Relaxed structures: Sc3Si5 on InP(110)

The contact is strained to fit the semiconductor's face, in one or more orientations, and the learned potential PET-MAD chose the terminations. DFT then relaxed each cell, with the semiconductor's middle held.

A periodic cell with two interfaces (In39P39Sc33Si41), relaxed in r2SCAN:
152
Lattice="4.1745 5.9036 0 -8.349 5.9036 0 -3.2026 0.8646 43.5517" pbc="T T T"
P -2.087 1.476 1.044
In -8.349 5.904 1.044
In -4.174 5.904 1.044
In 0 5.904 1.044
P -6.262 7.379 1.044
P -2.087 7.379 1.044
In -2.087 2.952 3.131
P -4.175 4.428 3.131
P 0 4.428 3.131
In -6.262 8.855 3.131
In -2.087 8.855 3.131
P -4.175 10.331 3.131
P -2.087 1.476 5.218
In -8.349 5.904 5.218
In -4.175 5.904 5.218
In 0 5.904 5.218
P -6.262 7.38 5.218
P -2.087 7.38 5.218
In -2.088 2.924 7.327
P -4.165 4.42 7.304
P -0.017 4.427 7.311
In -6.265 8.88 7.276
In -2.099 8.881 7.288
P -4.184 10.365 7.347
In -4.187 5.962 9.343
P -2.102 1.442 9.447
In -0.056 5.908 9.388
P -6.275 7.426 9.352
P -2.104 7.431 9.375
In -8.318 5.865 9.513
In -2.178 3.013 11.446
P 0.019 4.449 11.531
P -4.252 4.596 11.532
In -6.218 8.702 11.634
In -1.919 8.576 11.694
P -4.037 10.37 11.732
Sc -6.219 5.959 12.775
In -0.599 6.579 13.379
P -2.255 1.822 13.806
In -5.689 11.026 13.885
Sc -0.293 3.47 13.967
In -3.501 5.316 14.098
P -6.674 7.494 14.815
P -1.724 8.459 15.221
Sc -4.154 7.829 15.857
Sc -6.174 4.951 15.966
Sc -3.477 2.944 16.157
Sc -1.503 6.03 16.266
Sc -8.759 6.763 16.319
Sc -6.576 9.623 16.406
Si -0.868 3.478 16.787
Si 1.133 6.296 16.802
Si -4.017 5.582 17.384
Si -4.085 10.086 17.447
Si -2.058 8.62 17.539
Si -6.117 7.069 17.627
Si -2.325 4.394 18.326
Si -0.256 7.366 18.334
Si -7.89 8.335 18.398
Si -5.798 11.293 18.401
Sc -1.991 1.944 19.245
Sc 0.103 4.904 19.246
Sc -4.621 3.833 19.553
Sc -7.7 5.965 19.607
Sc -2.559 6.759 19.557
Sc -5.589 8.951 19.612
Si -5.124 6.376 19.939
Si -3.013 9.321 19.983
Si 0.07 2.693 20.84
Si -2.012 4.174 20.772
Si 0.091 7.129 20.788
Si -6.164 11.559 20.827
Si -3.753 5.411 21.643
Si -6.482 7.335 21.625
Si -1.657 8.361 21.644
Si -4.388 10.295 21.643
Sc -4.059 7.839 22.517
Sc -6.146 4.896 22.563
Sc -6.726 9.727 22.834
Sc -3.513 3.036 22.874
Sc -1.429 5.974 22.856
Sc -8.795 6.774 22.865
Si -0.93 3.432 23.324
Si 1.139 6.377 23.281
Si -6.165 7.155 24.035
Si -1.983 8.578 24.1
Si -4.085 10.044 24.058
Si -4.096 5.666 24.163
Si -0.251 7.32 24.948
Si -5.837 11.273 24.917
Si -2.333 4.428 24.967
Si -7.889 8.37 24.959
Sc -1.982 1.944 25.638
Sc 0.122 4.852 25.976
Sc -7.607 5.941 26.043
Sc -5.564 8.933 26.147
Sc -4.703 3.826 26.233
Sc -2.561 6.813 26.258
Si -5.1 6.389 26.774
Si -3.125 9.431 26.984
Si -2.134 4.122 27.337
Si -5.831 11.617 27.339
Si 0.27 7.168 27.363
Si -6.648 7.307 28.255
Si -1.636 8.289 28.341
Si -3.734 5.44 28.534
Si -6.847 9.755 28.528
Sc -9 8.093 28.769
Sc -4.356 8.227 29.13
Sc -0.905 5.692 29.188
Sc -6.38 4.848 29.439
Sc -3.485 2.842 29.645
Si -6.495 12.041 29.779
P -4.693 10.603 30.535
Si -1.976 7.874 30.608
P -1.376 3.883 30.856
Sc -3.328 5.528 31.451
Sc -7.175 9.966 31.471
P -5.142 3.658 31.619
In -7.581 6.772 31.938
In -4.785 8.028 32.098
In -2.22 1.555 32.336
P -7.433 11.145 33.94
In -1.248 3.75 34.104
P -3.182 5.498 34.069
In -5.287 4.032 34.223
P -7.424 5.405 34.188
In -5.279 9.736 34.261
In 0.968 6.693 36.163
P -1.073 8.265 36.182
In -7.398 6.809 36.277
In -3.174 6.81 36.255
P -9.506 8.237 36.268
P -5.288 8.241 36.309
In -5.29 3.816 38.334
In -1.115 3.816 38.334
P -7.377 5.292 38.334
P -3.203 5.292 38.334
In -5.29 9.72 38.334
P -7.377 11.196 38.334
In -7.377 6.768 40.421
In -3.203 6.768 40.421
In 0.972 6.768 40.421
P -9.464 8.244 40.421
P -5.29 8.244 40.421
P -1.115 8.244 40.421
In -5.29 3.816 42.508
In -1.115 3.816 42.508
P -7.377 5.292 42.508
P -3.203 5.292 42.508
In -5.29 9.72 42.508
P -7.377 11.196 42.508

A periodic cell with two interfaces (In39P40Sc26Si35), relaxed in r2SCAN:
140
Lattice="0 5.9036 0 -12.5235 0 0 2.7684 2.6831 40.8649" pbc="T T T"
P -10.436 1.476 1.044
P -6.262 1.476 1.044
P -2.087 1.476 1.044
In -8.349 5.904 1.044
In -4.175 5.904 1.044
In 0 5.904 1.044
In -10.436 2.952 3.131
In -6.262 2.952 3.131
In -2.087 2.952 3.131
P -8.349 4.428 3.131
P -4.175 4.428 3.131
P 0 4.428 3.131
P -10.436 1.476 5.218
P -6.262 1.476 5.218
P -2.087 1.476 5.218
In -8.349 5.904 5.218
In -4.174 5.904 5.218
In 0 5.904 5.218
In -10.422 2.957 7.3
In -6.273 2.982 7.261
In -2.078 2.956 7.291
P -4.168 4.431 7.324
P 0.014 4.416 7.288
P -8.356 4.463 7.341
P -2.015 1.399 9.332
P -6.261 1.47 9.308
P -10.45 1.576 9.436
In 0.126 5.83 9.406
In -4.163 5.905 9.417
In -8.407 5.98 9.424
In -6.414 3.125 11.199
In -1.944 2.82 11.442
P -8.56 4.503 11.541
P -4.215 4.476 11.604
P 0.009 4.575 11.635
In -10.535 2.603 11.843
Sc -2.203 5.749 12.557
P -6.411 1.886 13.351
Si -7.853 5.186 13.646
Sc -3.987 2.673 13.733
Sc -10.6 5.656 13.653
Si -1.329 1.84 14.054
Si -8.482 1.439 14.537
Si -1.792 4.115 14.6
Sc -5.412 5.82 14.585
Sc 0.916 2.823 14.681
Si -9.12 3.719 15.003
Si -2.905 6.403 15.171
Sc -6.608 3.049 15.794
Si -3.952 4.018 15.999
Sc -0.395 5.95 16
Si -10.354 6.826 16.105
Si -4.468 1.661 16.555
Si -10.753 4.548 16.575
Sc -8.134 5.691 16.818
Sc -1.881 2.669 16.855
Si -5.549 5.27 17.336
Si 0.72 2.303 17.41
Sc -9.224 2.705 17.919
Sc -2.979 5.645 17.972
Si -6.594 1.657 18.15
Si -0.333 4.565 18.25
Si -7.042 3.964 18.672
Si -0.791 6.899 18.741
Sc -4.482 2.985 18.995
Sc -10.74 5.924 18.997
Si -8.148 6.364 19.512
Si -1.895 3.364 19.56
Sc 0.652 2.885 20.128
Sc -5.616 5.872 20.086
Si -9.093 4.136 20.234
Si -2.876 7.07 20.296
Si -9.542 1.873 20.68
Si -3.311 4.801 20.673
Sc -7.069 2.646 21.177
Sc -0.805 5.603 21.203
Si -4.596 1.939 21.673
Si -10.845 4.794 21.704
Si -5.087 4.177 22.148
Si 1.265 7.055 22.122
Sc -2.285 2.958 22.336
Sc -8.492 5.817 22.309
Si -5.951 6.396 22.846
Si 0.235 3.406 22.889
Sc -3.344 5.954 23.173
Sc -9.636 2.952 23.255
Si -7.047 3.959 23.731
Si -0.771 7.083 23.699
Si -7.531 1.637 24.172
Si -1.138 4.844 24.222
Sc -4.949 2.572 24.407
Sc 1.402 5.568 24.389
Si -8.592 5.334 25.129
Si -2.535 1.785 25.282
Si -3.015 4.153 25.399
Sc -5.942 5.711 25.485
Sc 0.039 2.791 25.683
P -10.001 3.444 25.837
Sc -7.53 3.059 26.618
In -9.757 6.925 26.968
P -5.31 7.563 27.112
In 0.322 5.483 27.163
P -1.552 7.25 27.376
In -3.528 5.617 27.583
P -7.614 4.269 29.064
In -9.631 2.639 29.304
P 0.725 4.139 29.339
In -5.603 2.719 29.436
In -1.418 2.781 29.527
P -3.52 4.185 29.633
In -7.672 5.575 31.32
In 0.725 5.629 31.431
P -9.721 7.112 31.435
P -5.612 7.099 31.474
P -1.368 7.105 31.519
In -3.489 5.711 31.629
In -9.728 2.664 33.544
P -7.675 4.187 33.504
P 0.718 4.169 33.546
In -5.62 2.687 33.557
In -1.367 2.707 33.582
P -3.497 4.128 33.61
In -7.668 5.635 35.647
In -3.493 5.635 35.647
In 0.681 5.635 35.647
P -9.755 7.111 35.647
P -5.581 7.111 35.647
P -1.406 7.111 35.647
In -9.755 2.683 37.734
In -5.581 2.683 37.734
In -1.406 2.683 37.734
P -7.668 4.159 37.734
P -3.493 4.159 37.734
P 0.681 4.159 37.734
In -7.668 5.635 39.821
In -3.493 5.635 39.821
In 0.681 5.635 39.821
P -9.755 7.111 39.821
P -5.581 7.111 39.821
P -1.406 7.111 39.821

A periodic cell with two interfaces (In38P39Sc26Si33), relaxed in r2SCAN:
136
Lattice="0 5.9036 0 -12.5235 0 0 -5.5461 -2.4251 40.2242" pbc="T T T"
In -12.523 0 1.044
In -8.349 0 1.044
In -4.174 0 1.044
P -10.436 1.476 1.044
P -6.262 1.476 1.044
P -2.087 1.476 1.044
In -10.436 2.952 3.131
In -6.262 2.952 3.131
In -2.087 2.952 3.131
P -12.523 4.428 3.131
P -8.349 4.428 3.131
P -4.174 4.428 3.131
In -12.523 0 5.218
In -8.349 0 5.218
In -4.174 0 5.218
P -10.436 1.476 5.218
P -6.262 1.476 5.218
P -2.087 1.476 5.218
In -6.267 2.973 7.284
In -2.084 2.967 7.286
P -12.512 4.427 7.31
P -8.375 4.433 7.295
P -4.174 4.422 7.307
In -10.449 2.92 7.352
In -8.395 0.07 9.348
P -6.237 1.434 9.313
P -2.089 1.387 9.295
In -4.182 -0.066 9.444
In -12.509 -0.048 9.437
P -10.489 1.536 9.53
In -2.063 2.841 11.307
P -8.312 4.403 11.31
In -6.19 2.9 11.371
In -10.515 3.133 11.639
P -4.066 4.438 11.598
P -12.669 4.556 11.611
In -7.626 -0.461 13.505
Sc -2.068 4.972 13.534
P -6.004 1.571 13.559
P -1.998 1.723 13.706
P -10.209 2.554 14.13
In -11.985 0.651 14.188
In -5.12 4.3 14.177
Sc -7.801 2.621 15.153
Sc -4.393 1.224 15.559
Si -14.613 2.752 15.813
Sc -11.39 4.148 15.781
Si -8.627 -0.396 15.879
Si -14.185 -0.795 16.163
Si -6.559 -0.84 16.934
Sc -10.316 1.329 16.908
Sc -4.027 4.242 16.972
Si -12.811 2.139 17.161
Si -6.187 2.725 17.417
Si -12.421 -0.114 17.67
Sc -8.724 3.88 18.117
Sc -14.972 0.989 18.179
Si -5.078 0.539 18.34
Si -11.361 3.512 18.438
Sc -7.685 0.973 18.852
Sc -13.883 4 19.073
Si -10.417 -0.2 19.181
Si -4.145 2.758 19.174
Si -3.7 -0.879 19.643
Si -9.987 2.041 19.603
Sc -6.173 4.24 20.017
Sc -12.43 1.272 20.173
Si -8.682 -0.9 20.571
Si -14.916 2.095 20.677
Si -8.205 2.744 20.939
Si -14.468 -0.171 21.116
Sc -4.744 1.063 21.165
Sc -10.963 3.966 21.264
Si -7.275 0.548 21.627
Si -13.481 3.463 21.864
Sc -9.844 0.952 22.248
Sc -3.588 3.944 22.296
Si -6.177 2.958 22.508
Si -12.38 -0.046 22.708
Si -5.767 -0.678 22.956
Sc -8.376 4.201 23.213
Si -11.85 2.273 23.295
Sc -14.557 1.294 23.454
Si -4.617 1.789 23.885
Si -10.85 -1.324 24.156
Sc -7.152 1.197 24.259
Sc -13.433 4.076 24.509
Si -3.787 -0.452 24.574
Si -9.71 2.311 24.797
Si -15.9 3.245 25.23
Sc -5.936 3.93 25.289
Si -9.193 0.057 25.361
Sc -11.912 0.826 25.684
Si -14.48 0.007 26.021
Si -14.262 2.276 26.532
Sc -4.514 1.114 26.633
Si -7.235 -0.096 26.934
Si -7.466 2.283 26.856
Sc -9.721 4.009 26.987
In -12.198 2.838 28.177
P -11.739 -0.475 28.348
Sc -9.55 1.015 28.32
Sc -14.147 0.464 28.576
P -16.461 -0.507 28.719
In -5.646 3.493 28.685
P -7.95 -0.993 28.919
P -13.852 1.977 30.697
P -9.747 2.118 30.696
In -11.718 0.48 30.874
In -7.656 0.633 30.931
P -5.619 2.151 30.91
In -16.148 0.609 30.964
In -13.896 3.413 32.839
P -15.965 -0.962 32.948
P -11.809 -1.009 32.925
P -7.674 -0.925 32.943
In -9.716 3.444 32.888
In -5.575 3.557 32.983
In -15.982 0.527 35.006
In -11.808 0.527 35.006
In -7.633 0.527 35.006
P -13.895 2.003 35.006
P -9.721 2.003 35.006
P -5.546 2.003 35.006
P -15.982 -0.949 37.093
P -11.808 -0.949 37.093
P -7.633 -0.949 37.093
In -13.895 3.479 37.093
In -9.721 3.479 37.093
In -5.546 3.479 37.093
In -15.982 0.527 39.181
In -11.808 0.527 39.181
In -7.633 0.527 39.181
P -13.895 2.003 39.181
P -9.721 2.003 39.181
P -5.546 2.003 39.181
